Relaxed structures from a DFT study of these cases:
- tricarbonyl(trimethylenemethane)ruthenium adsorbed on a full inhibitor layer of methanesulfonic acid (bound by MeSO3H → CH3SO3* + ½ H2; 5.4 per nm²) on bare Cu(111)
- the reaction [CH3O3S]* + Ru(tmm)(CO)3 → [CH3O3S]Ru(tmm)(CO)2* + CO (Ru(tmm)(CO)3 = tricarbonyl(trimethylenemethane)ruthenium) at a full inhibitor layer of methanesulfonic acid (bound by MeSO3H → CH3SO3* + ½ H2; 5.4 per nm²) on bare Cu(111)
- the reaction Ru(tmm)(CO)3 → Ru(tmm)(CO)2* + CO* (Ru(tmm)(CO)3 = tricarbonyl(trimethylenemethane)ruthenium) at a full inhibitor layer of methanesulfonic acid (bound by MeSO3H → CH3SO3* + ½ H2; 5.4 per nm²) on bare Cu(111)
- tricarbonyl(trimethylenemethane)ruthenium adsorbed on a full inhibitor layer of methanesulfonic acid (bound by MeSO3H → CH3SO3* + ½ H2; 5.4 per nm²), less one molecule per cell, on bare Cu(111)
- the reaction [CH3O3S]* + Ru(tmm)(CO)3 → [CH3O3S]Ru(tmm)(CO)2* + CO (Ru(tmm)(CO)3 = tricarbonyl(trimethylenemethane)ruthenium) at a full inhibitor layer of methanesulfonic acid (bound by MeSO3H → CH3SO3* + ½ H2; 5.4 per nm²), less one molecule per cell, on bare Cu(111)
- the reaction Ru(tmm)(CO)3 → Ru(tmm)(CO)2* + CO* (Ru(tmm)(CO)3 = tricarbonyl(trimethylenemethane)ruthenium) at a full inhibitor layer of methanesulfonic acid (bound by MeSO3H → CH3SO3* + ½ H2; 5.4 per nm²), less one molecule per cell, on bare Cu(111)

They can include metastable forms and reference structures, such as a clean host or a free molecule. Learned potentials proposed many of the starting structures, and made any amorphous part.

A slab (C15Cu108H30O27RuS8), relaxed in r2SCAN+rVV10 with the first 54 atoms held:
189
Lattice="13.0813 0 0 -6.5407 11.3288 0 0 0 30" pbc="T T F"
Cu 2.907 0 6
Cu 7.267 0 6
Cu 11.628 0 6
Cu 0.727 1.259 6
Cu 5.087 1.259 6
Cu 9.448 1.259 6
Cu -1.454 2.518 6
Cu 2.907 2.518 6
Cu 7.267 2.518 6
Cu 0.727 3.776 6
Cu 5.087 3.776 6
Cu 9.448 3.776 6
Cu -1.454 5.035 6
Cu 2.907 5.035 6
Cu 7.267 5.035 6
Cu -3.634 6.294 6
Cu 0.727 6.294 6
Cu 5.087 6.294 6
Cu -1.454 7.553 6
Cu 2.907 7.553 6
Cu 7.267 7.553 6
Cu -3.634 8.811 6
Cu 0.727 8.811 6
Cu 5.087 8.811 6
Cu -5.814 10.07 6
Cu -1.453 10.07 6
Cu 2.907 10.07 6
Cu 1.454 0 8.056
Cu 5.814 0 8.056
Cu 10.174 0 8.056
Cu -0.727 1.259 8.056
Cu 3.634 1.259 8.056
Cu 7.994 1.259 8.056
Cu 1.454 2.518 8.056
Cu 5.814 2.518 8.056
Cu 10.174 2.518 8.056
Cu -0.727 3.776 8.056
Cu 3.634 3.776 8.056
Cu 7.994 3.776 8.056
Cu -2.907 5.035 8.056
Cu 1.454 5.035 8.056
Cu 5.814 5.035 8.056
Cu -0.727 6.294 8.056
Cu 3.634 6.294 8.056
Cu 7.994 6.294 8.056
Cu -2.907 7.553 8.056
Cu 1.454 7.553 8.056
Cu 5.814 7.553 8.056
Cu -5.087 8.811 8.056
Cu -0.727 8.811 8.056
Cu 3.634 8.811 8.056
Cu -2.907 10.07 8.056
Cu 1.454 10.07 8.056
Cu 5.814 10.07 8.056
Cu 8.713 0.004 10.087
Cu 6.536 1.243 10.126
Cu 2.178 1.263 10.091
Cu 10.902 1.264 10.115
Cu 0.005 2.509 10.134
Cu 4.358 2.511 10.131
Cu 8.714 2.504 10.095
Cu -2.174 3.769 10.131
Cu 2.167 3.781 10.107
Cu 6.525 3.756 10.133
Cu 4.337 5.021 10.139
Cu 8.704 5.002 10.088
Cu -2.17 6.268 10.072
Cu 6.508 6.265 10.092
Cu 0.003 7.519 10.077
Cu 4.31 7.526 10.11
Cu 8.709 7.533 10.067
Cu -2.198 8.798 10.104
Cu 2.156 8.764 10.102
Cu 6.524 8.803 10.076
Cu -4.382 10.037 10.106
Cu -0.01 10.042 10.118
Cu 4.356 10.071 10.057
Cu -2.164 11.312 10.09
Cu 6.545 11.316 10.124
Cu 0.003 5.034 10.154
Cu 2.15 6.279 10.183
Cu 9.449 6.273 12.037
Cu -1.467 7.523 12.026
Cu 7.239 7.531 12.038
Cu 5.053 8.807 12.044
Cu 2.895 10.029 12.038
Cu -3.637 11.293 12.043
Cu 0.786 1.202 12.145
Cu 9.451 1.229 12.137
Cu 5.059 1.258 12.142
Cu 2.904 2.491 12.133
Cu 7.257 2.496 12.146
Cu 0.729 3.776 12.147
Cu 9.455 3.775 12.126
Cu 7.307 5.052 12.124
Cu 5.038 6.344 12.139
Cu 0.713 8.745 12.112
Cu -3.653 8.769 12.136
Cu -1.497 10.03 12.143
Cu 0.768 11.267 12.114
Cu 5.043 11.277 12.095
Cu -1.426 2.524 12.16
Cu 5.091 3.779 12.176
Cu -1.467 5.018 12.157
Cu 2.889 5.031 12.164
Cu 2.865 7.559 12.25
Cu 7.254 10.016 12.175
O 8.757 2.59 13.722
O -0.537 7.513 13.759
O 2.208 3.692 13.878
O 11.626 0.051 14.081
O -3.951 8.106 14.069
O 7.016 9.31 14.149
O 0.748 11.217 14.137
O 0.759 1.039 14.228
O 5.205 1.138 14.162
O -1.227 2.461 14.23
O 5.19 4.062 14.197
O -1.509 5.335 14.152
O 7.315 5.258 14.168
O 5.221 6.503 14.186
O 2.493 7.478 14.222
O -1.406 10.046 14.221
H 3.189 10.231 14.515
S -0.659 1.164 14.629
S 5.909 5.275 14.636
S -0.643 11.245 14.621
S -0.742 6.44 14.763
H -3.746 10.745 14.888
S -4.962 8.747 14.961
H 4.513 9.108 15.013
S 8.685 2.458 15.266
C 3.559 9.558 15.287
H 2.894 1.395 15.379
S 2.217 3.623 15.395
O 0.503 6.004 15.35
S 2.373 8.294 15.446
H 9.108 4.757 15.522
H 4.275 2.517 15.582
H 10.608 3.772 15.59
O 9.373 1.261 15.673
O 7.312 2.597 15.693
H -2.695 7.345 15.676
O 1.069 8.863 15.668
C -4.122 10.114 15.69
C 3.254 2.294 15.869
O 0.912 3.367 15.948
C 9.57 3.846 15.899
O 2.873 4.82 15.942
O 7.685 7.887 16.03
C -1.717 7.09 16.071
H 3.626 10.117 16.216
H -3.299 9.71 16.276
H -4.825 10.655 16.32
C 12.323 0.967 16.372
C 5.926 5.299 16.384
C -0.601 11.284 16.374
H -1.183 7.96 16.45
H 11.282 1.134 16.642
O 2.812 7.486 16.643
H 6.063 11.263 16.578
H 4.911 0.006 16.727
H 6.502 0.842 16.656
H 6.356 4.353 16.707
H 4.89 5.411 16.694
H 6.536 6.151 16.673
H -0.102 10.374 16.698
H -0.086 1.683 16.834
H -1.786 6.317 16.835
H 3.143 2.221 16.951
H 9.468 3.778 16.982
Cu 1.594 5.875 17.12
H 5.507 7.912 18.103
O 9.018 0.152 18.474
C 2.575 10.332 18.45
C 0.838 5.294 18.593
Ru 2.78 8.49 18.725
H 4.13 5.958 18.884
C 5.032 8.499 18.881
C 0.941 8.304 19.058
H 5.458 9.477 19.074
O -0.187 8.27 19.301
O 0.379 4.878 19.549
C 3.683 6.615 19.623
C 4.332 7.845 19.933
H 3.08 6.139 20.386
C 3.513 8.732 20.73
H 3.893 9.722 20.955
H 2.88 8.298 21.495

A slab (C15Cu108H30O27RuS8), relaxed in r2SCAN+rVV10 with the first 54 atoms held:
189
Lattice="13.0813 0 0 -6.5407 11.3288 0 0 0 30" pbc="T T F"
Cu 2.907 0 6
Cu 7.267 0 6
Cu 11.628 0 6
Cu 0.727 1.259 6
Cu 5.087 1.259 6
Cu 9.448 1.259 6
Cu -1.454 2.518 6
Cu 2.907 2.518 6
Cu 7.267 2.518 6
Cu 0.727 3.776 6
Cu 5.087 3.776 6
Cu 9.448 3.776 6
Cu -1.454 5.035 6
Cu 2.907 5.035 6
Cu 7.267 5.035 6
Cu -3.634 6.294 6
Cu 0.727 6.294 6
Cu 5.087 6.294 6
Cu -1.454 7.553 6
Cu 2.907 7.553 6
Cu 7.267 7.553 6
Cu -3.634 8.811 6
Cu 0.727 8.811 6
Cu 5.087 8.811 6
Cu -5.814 10.07 6
Cu -1.453 10.07 6
Cu 2.907 10.07 6
Cu 1.454 0 8.056
Cu 5.814 0 8.056
Cu 10.174 0 8.056
Cu -0.727 1.259 8.056
Cu 3.634 1.259 8.056
Cu 7.994 1.259 8.056
Cu 1.454 2.518 8.056
Cu 5.814 2.518 8.056
Cu 10.174 2.518 8.056
Cu -0.727 3.776 8.056
Cu 3.634 3.776 8.056
Cu 7.994 3.776 8.056
Cu -2.907 5.035 8.056
Cu 1.454 5.035 8.056
Cu 5.814 5.035 8.056
Cu -0.727 6.294 8.056
Cu 3.634 6.294 8.056
Cu 7.994 6.294 8.056
Cu -2.907 7.553 8.056
Cu 1.454 7.553 8.056
Cu 5.814 7.553 8.056
Cu -5.087 8.811 8.056
Cu -0.727 8.811 8.056
Cu 3.634 8.811 8.056
Cu -2.907 10.07 8.056
Cu 1.454 10.07 8.056
Cu 5.814 10.07 8.056
Cu 2.189 1.235 10.134
Cu 10.891 1.238 10.116
Cu 6.505 1.264 10.117
Cu 0.003 2.492 10.127
Cu 4.346 2.499 10.134
Cu 8.704 2.494 10.101
Cu 10.888 3.743 10.115
Cu 2.174 3.756 10.105
Cu 6.537 3.767 10.14
Cu -0.008 5 10.119
Cu 4.351 5.006 10.129
Cu 8.711 5.003 10.095
Cu -2.17 6.271 10.08
Cu 2.182 6.271 10.129
Cu 6.527 6.27 10.099
Cu -0.013 7.518 10.09
Cu 4.342 7.526 10.092
Cu 8.712 7.559 10.082
Cu -2.203 8.802 10.108
Cu 2.179 8.791 10.093
Cu 6.538 8.811 10.083
Cu -4.354 10.09 10.1
Cu -0.036 10.056 10.071
Cu 4.329 10.057 10.101
Cu -2.21 11.32 10.127
Cu 2.178 11.313 10.095
Cu 6.54 11.318 10.113
Cu 9.432 6.298 12.041
Cu 0.698 8.806 12.04
Cu 0.698 11.313 12.047
Cu 0.787 1.21 12.127
Cu 9.426 1.234 12.138
Cu 2.914 2.492 12.134
Cu 11.621 2.486 12.129
Cu 0.724 3.746 12.147
Cu 9.425 3.761 12.14
Cu -1.508 4.984 12.117
Cu 0.726 6.284 12.105
Cu 5.066 6.303 12.109
Cu 7.247 7.539 12.091
Cu -1.496 7.557 12.115
Cu -3.669 8.794 12.109
Cu 5.089 8.787 12.061
Cu 7.272 10.046 12.096
Cu -1.449 10.051 12.101
Cu 5.06 11.248 12.118
Cu 5.073 1.232 12.168
Cu 7.264 2.473 12.175
Cu 5.111 3.733 12.173
Cu 2.913 5.015 12.168
Cu 7.318 5.05 12.155
Cu 2.89 7.559 12.153
Cu 2.859 10.072 12.162
O 2.238 3.779 13.809
O -4.549 9.769 13.835
O 8.713 2.56 13.886
O 4.57 1.082 14.149
O 11.69 2.292 14.143
O 0.618 6.154 14.112
O 5.06 6.252 14.108
O 2.898 7.715 14.128
O -1.749 9.996 14.07
O 2.378 10.082 14.126
O 0.745 1.106 14.184
O 5.276 3.837 14.24
O -1.582 5.094 14.16
O 7.28 5.244 14.242
O -1.394 7.509 14.161
O 5.201 11.179 14.166
S 12.409 1.092 14.603
S 5.856 5.133 14.634
S -0.765 6.248 14.588
O 6.717 8.358 14.644
H -3.894 7.104 14.779
H 7.146 0.032 14.858
S -1.717 11.186 14.921
S 2.488 8.854 14.967
S -5.153 9.063 15.001
S 2.064 3.938 15.332
S 8.673 2.468 15.413
C -3.975 7.874 15.547
H 4.745 9.222 15.517
H 2.493 1.664 15.616
H 9.265 4.722 15.62
C -0.142 11.275 15.647
O 0.673 3.74 15.691
H 10.698 3.655 15.688
H -3.015 8.367 15.683
H 3.975 2.648 15.816
O 2.695 5.138 15.815
O 1.307 8.617 15.763
O 9.271 1.229 15.862
O 7.338 2.729 15.907
C 2.915 2.572 16.036
C 9.672 3.793 16.014
C 3.823 9.128 16.084
O -5.344 9.988 16.141
O -2.648 11.044 16.052
H 0.029 10.339 16.173
H 6.44 0.826 16.281
C -0.732 6.278 16.338
C 12.334 1.101 16.351
C 5.78 5.288 16.379
H 8.72 7.446 16.473
H 11.277 1.196 16.599
H 4.724 5.234 16.642
H 6.187 6.272 16.609
H -0.067 7.093 16.61
H 3.597 10.043 16.631
H 12.736 0.146 16.676
H -0.161 1.953 16.69
H -0.344 5.317 16.665
H -1.75 6.452 16.684
H 3.854 8.261 16.743
H 6.365 4.48 16.809
H 2.722 2.642 17.108
H 9.58 3.754 17.099
Cu -3.976 10.795 17.409
O -1.154 8.841 18.14
O 5.203 2.166 18.245
H 0.733 0.38 18.569
C 4.698 1.246 18.691
C -1.71 9.695 18.656
H 7.33 9.892 18.661
C -5.236 10.83 18.874
Ru -2.65 11.079 19.584
H 1.921 1.762 20.207
C -4.687 10.929 20.217
H -4.275 8.812 20.352
C 2.292 0.867 20.692
C -4.056 9.784 20.774
C -1.477 11.162 21.061
H 2.563 0.972 21.735
H -3.771 9.793 21.819
O -0.75 11.203 21.943

A slab (C15Cu108H30O27RuS8), relaxed in r2SCAN+rVV10 with the first 54 atoms held:
189
Lattice="13.0813 0 0 -6.5407 11.3288 0 0 0 30" pbc="T T F"
Cu 2.907 0 6
Cu 7.267 0 6
Cu 11.628 0 6
Cu 0.727 1.259 6
Cu 5.087 1.259 6
Cu 9.448 1.259 6
Cu -1.454 2.518 6
Cu 2.907 2.518 6
Cu 7.267 2.518 6
Cu 0.727 3.776 6
Cu 5.087 3.776 6
Cu 9.448 3.776 6
Cu -1.454 5.035 6
Cu 2.907 5.035 6
Cu 7.267 5.035 6
Cu -3.634 6.294 6
Cu 0.727 6.294 6
Cu 5.087 6.294 6
Cu -1.454 7.553 6
Cu 2.907 7.553 6
Cu 7.267 7.553 6
Cu -3.634 8.811 6
Cu 0.727 8.811 6
Cu 5.087 8.811 6
Cu -5.814 10.07 6
Cu -1.453 10.07 6
Cu 2.907 10.07 6
Cu 1.454 0 8.056
Cu 5.814 0 8.056
Cu 10.174 0 8.056
Cu -0.727 1.259 8.056
Cu 3.634 1.259 8.056
Cu 7.994 1.259 8.056
Cu 1.454 2.518 8.056
Cu 5.814 2.518 8.056
Cu 10.174 2.518 8.056
Cu -0.727 3.776 8.056
Cu 3.634 3.776 8.056
Cu 7.994 3.776 8.056
Cu -2.907 5.035 8.056
Cu 1.454 5.035 8.056
Cu 5.814 5.035 8.056
Cu -0.727 6.294 8.056
Cu 3.634 6.294 8.056
Cu 7.994 6.294 8.056
Cu -2.907 7.553 8.056
Cu 1.454 7.553 8.056
Cu 5.814 7.553 8.056
Cu -5.087 8.811 8.056
Cu -0.727 8.811 8.056
Cu 3.634 8.811 8.056
Cu -2.907 10.07 8.056
Cu 1.454 10.07 8.056
Cu 5.814 10.07 8.056
Cu 6.526 1.244 10.12
Cu 10.883 1.244 10.14
Cu 2.171 1.262 10.095
Cu -0.003 2.494 10.132
Cu 4.348 2.52 10.125
Cu 8.712 2.483 10.105
Cu 10.901 3.749 10.109
Cu 2.167 3.768 10.108
Cu 6.53 3.757 10.127
Cu -0.012 5.003 10.131
Cu 4.344 5.02 10.136
Cu 8.711 5.003 10.09
Cu -2.171 6.274 10.093
Cu 2.172 6.271 10.127
Cu 6.526 6.26 10.097
Cu -0.009 7.522 10.091
Cu 4.34 7.527 10.091
Cu 8.717 7.527 10.073
Cu -2.2 8.794 10.105
Cu 2.18 8.797 10.09
Cu 6.529 8.797 10.083
Cu -4.386 10.037 10.106
Cu -0.016 10.064 10.097
Cu 4.337 10.068 10.098
Cu -2.177 11.322 10.079
Cu 2.168 11.32 10.14
Cu 6.529 11.307 10.131
Cu -3.648 11.292 12.041
Cu 0.782 1.198 12.143
Cu 5.039 1.285 12.128
Cu -1.448 2.511 12.15
Cu 7.268 2.493 12.138
Cu 9.44 3.74 12.106
Cu -1.508 4.99 12.146
Cu 7.338 5.012 12.141
Cu 0.725 6.269 12.127
Cu 5.079 6.323 12.128
Cu 9.449 6.261 12.065
Cu 2.889 7.531 12.13
Cu 7.254 7.512 12.055
Cu -1.472 7.559 12.109
Cu -3.67 8.775 12.136
Cu 0.703 8.793 12.054
Cu 5.076 8.796 12.053
Cu -1.506 10.039 12.101
Cu 2.882 10.05 12.137
Cu 0.704 11.304 12.144
Cu 5.053 11.285 12.139
Cu 9.43 1.252 12.217
Cu 2.898 2.485 12.152
Cu 0.722 3.748 12.17
Cu 5.109 3.774 12.171
Cu 2.915 5.009 12.178
Cu 7.243 10.018 12.184
O 2.243 3.755 13.79
O 8.866 2.18 14.038
O -4.128 8.02 14
O 0.574 6.134 14.123
O 5.361 6.468 14.138
O -1.362 7.601 14.129
O 2.896 7.599 14.074
O 6.93 9.349 14.144
O 2.841 10.02 14.085
O -1.661 10.151 14.113
O 11.639 0.057 14.156
O 0.784 1.07 14.211
O 4.948 1.24 14.183
O -1.213 2.472 14.171
O 5.198 4.033 14.179
O 7.381 5.117 14.197
O -1.675 5.194 14.181
O 0.492 11.303 14.152
S -0.634 1.194 14.623
S 5.966 5.212 14.629
S -0.808 6.319 14.595
S -0.907 11.327 14.594
S 8.002 8.689 14.934
S 2.622 8.799 14.902
H -3.904 10.732 14.986
S 2.16 3.946 15.331
S 8.626 2.299 15.52
H 9.151 4.58 15.541
H 2.644 1.672 15.647
O 1.341 8.769 15.56
H 4.86 8.813 15.58
H 4.118 2.69 15.721
H 10.603 3.55 15.658
O 2.819 5.163 15.725
C -4.176 9.981 15.724
O 7.237 2.564 15.82
O 0.795 3.766 15.768
C 3.077 2.6 16.014
C 9.584 3.697 16.006
O 7.519 7.824 15.972
C 3.906 8.827 16.105
H -3.29 9.525 16.159
O 9.17 1.139 16.252
C -0.78 6.388 16.341
C -0.884 11.23 16.335
C 12.388 1.152 16.366
C 5.895 5.25 16.375
H -4.82 10.401 16.495
H 11.337 1.254 16.639
H 4.837 5.309 16.625
H -0.136 7.226 16.604
H -0.466 10.254 16.58
H 4.639 0.018 16.704
H 12.758 0.179 16.683
H 6.302 0.7 16.692
H -0.088 1.973 16.743
H 6.351 4.327 16.725
H -0.364 5.448 16.698
H 6.441 6.133 16.694
H -1.806 6.541 16.676
H 3.791 7.946 16.732
H 3.784 9.743 16.683
H 2.951 2.689 17.093
H 9.544 3.753 17.09
H 6.535 2.363 18.281
C 1.685 10.264 18.381
Ru 8.86 0.695 18.533
O 1.242 9.208 18.521
C 1.998 5.969 18.574
O 3.056 6.336 18.704
C 10.643 0.201 18.841
H 8.611 3.594 18.793
C 6.838 1.607 18.996
O 5.145 11.197 19.21
H 6.083 0.89 19.295
C 8.912 2.781 19.443
C 7.892 1.902 19.907
H 9.771 2.97 20.075
C 8.384 0.755 20.625
H 7.674 -0.001 20.941
H 9.243 0.88 21.274

A slab (C14Cu108H30O26RuS8), relaxed in r2SCAN+rVV10 with the first 54 atoms held:
187
Lattice="13.0813 0 0 -6.5407 11.3288 0 0 0 30" pbc="T T F"
Cu 2.907 0 6
Cu 7.267 0 6
Cu 11.628 0 6
Cu 0.727 1.259 6
Cu 5.087 1.259 6
Cu 9.448 1.259 6
Cu -1.454 2.518 6
Cu 2.907 2.518 6
Cu 7.267 2.518 6
Cu 0.727 3.776 6
Cu 5.087 3.776 6
Cu 9.448 3.776 6
Cu -1.454 5.035 6
Cu 2.907 5.035 6
Cu 7.267 5.035 6
Cu -3.634 6.294 6
Cu 0.727 6.294 6
Cu 5.087 6.294 6
Cu -1.454 7.553 6
Cu 2.907 7.553 6
Cu 7.267 7.553 6
Cu -3.634 8.811 6
Cu 0.727 8.811 6
Cu 5.087 8.811 6
Cu -5.814 10.07 6
Cu -1.453 10.07 6
Cu 2.907 10.07 6
Cu 1.454 0 8.056
Cu 5.814 0 8.056
Cu 10.174 0 8.056
Cu -0.727 1.259 8.056
Cu 3.634 1.259 8.056
Cu 7.994 1.259 8.056
Cu 1.454 2.518 8.056
Cu 5.814 2.518 8.056
Cu 10.174 2.518 8.056
Cu -0.727 3.776 8.056
Cu 3.634 3.776 8.056
Cu 7.994 3.776 8.056
Cu -2.907 5.035 8.056
Cu 1.454 5.035 8.056
Cu 5.814 5.035 8.056
Cu -0.727 6.294 8.056
Cu 3.634 6.294 8.056
Cu 7.994 6.294 8.056
Cu -2.907 7.553 8.056
Cu 1.454 7.553 8.056
Cu 5.814 7.553 8.056
Cu -5.087 8.811 8.056
Cu -0.727 8.811 8.056
Cu 3.634 8.811 8.056
Cu -2.907 10.07 8.056
Cu 1.454 10.07 8.056
Cu 5.814 10.07 8.056
Cu 6.525 1.245 10.12
Cu 10.884 1.245 10.137
Cu 2.172 1.262 10.095
Cu -0.003 2.494 10.132
Cu 4.349 2.52 10.127
Cu 8.712 2.483 10.106
Cu 10.899 3.749 10.11
Cu 2.167 3.768 10.109
Cu 6.53 3.758 10.128
Cu -0.012 5.003 10.13
Cu 4.344 5.021 10.135
Cu 8.711 5.002 10.091
Cu -2.171 6.274 10.093
Cu 2.173 6.271 10.129
Cu 6.526 6.261 10.097
Cu -0.01 7.522 10.092
Cu 4.339 7.528 10.091
Cu 8.717 7.527 10.073
Cu -2.2 8.794 10.105
Cu 2.18 8.797 10.092
Cu 6.529 8.797 10.083
Cu -4.385 10.037 10.105
Cu -0.015 10.064 10.095
Cu 4.337 10.068 10.098
Cu -2.176 11.322 10.079
Cu 2.17 11.319 10.138
Cu 6.53 11.307 10.129
Cu -3.647 11.291 12.041
Cu 0.782 1.198 12.143
Cu 5.038 1.284 12.132
Cu -1.448 2.51 12.148
Cu 7.267 2.494 12.141
Cu 9.438 3.739 12.112
Cu -1.508 4.988 12.144
Cu 7.336 5.012 12.14
Cu 0.724 6.27 12.125
Cu 5.077 6.324 12.125
Cu 9.449 6.26 12.064
Cu 2.888 7.532 12.134
Cu 7.256 7.512 12.057
Cu -1.473 7.557 12.111
Cu -3.669 8.775 12.133
Cu 0.702 8.793 12.053
Cu 5.076 8.796 12.054
Cu -1.505 10.038 12.099
Cu 2.883 10.049 12.14
Cu 0.708 11.306 12.135
Cu 5.053 11.284 12.133
Cu 9.431 1.251 12.213
Cu 2.898 2.485 12.154
Cu 0.722 3.747 12.171
Cu 5.108 3.773 12.171
Cu 2.914 5.009 12.181
Cu 7.244 10.019 12.181
O 2.243 3.753 13.788
O 8.86 2.219 14.029
O -4.145 8.01 13.991
O 11.633 0.054 14.144
O 0.573 6.134 14.12
O 5.353 6.478 14.133
O -1.374 7.588 14.134
O 2.879 7.597 14.081
O 6.928 9.361 14.143
O 2.852 10.016 14.091
O -1.619 10.136 14.109
O 0.514 11.324 14.137
O 0.78 1.066 14.21
O 4.95 1.225 14.19
O -1.217 2.468 14.169
O 5.194 4.043 14.177
O 7.374 5.133 14.196
O -1.668 5.179 14.18
S -0.639 1.188 14.618
S 5.959 5.223 14.626
S -0.809 6.309 14.594
S -0.881 11.321 14.59
S 8 8.699 14.928
S 2.604 8.799 14.905
H -3.877 10.725 14.945
S 2.16 3.941 15.332
S 8.611 2.341 15.51
O 1.312 8.784 15.542
H 2.649 1.666 15.64
H 10.595 3.573 15.648
H 9.154 4.62 15.555
H 4.829 8.75 15.624
H 4.121 2.687 15.716
O 2.813 5.159 15.728
C -4.155 9.989 15.695
O 7.221 2.61 15.8
O 0.794 3.753 15.767
C 3.08 2.594 16.009
C 9.581 3.727 16.007
O 7.518 7.848 15.979
C 3.867 8.812 16.131
H -3.272 9.527 16.13
O 9.141 1.178 16.25
C -0.772 6.371 16.341
C -0.836 11.213 16.329
C 12.369 1.137 16.359
C 5.883 5.269 16.372
H -4.788 10.43 16.464
H 11.315 1.231 16.619
H 4.824 5.329 16.616
H -0.118 7.204 16.602
H -0.406 10.24 16.561
H 12.742 0.164 16.675
H 6.352 0.684 16.681
H -0.115 1.957 16.749
H 6.337 4.347 16.728
H -0.363 5.425 16.687
H 6.43 6.153 16.687
H -1.794 6.531 16.682
H 3.77 9.746 16.684
H -1.848 11.324 16.715
H 3.704 7.952 16.778
H 2.955 2.68 17.089
H 9.549 3.766 17.092
H 6.307 2.275 18.184
C 1.831 10.391 18.458
Ru 8.809 0.887 18.557
H 8.223 3.736 18.611
O 1.496 9.296 18.588
C 10.626 0.628 18.942
C 6.684 1.593 18.938
H 6.008 0.814 19.271
C 8.603 3.017 19.328
O 11.687 0.46 19.365
C 7.684 2.058 19.84
H 9.418 3.354 19.957
C 8.287 1.021 20.636
H 7.661 0.211 20.994
H 9.116 1.283 21.282
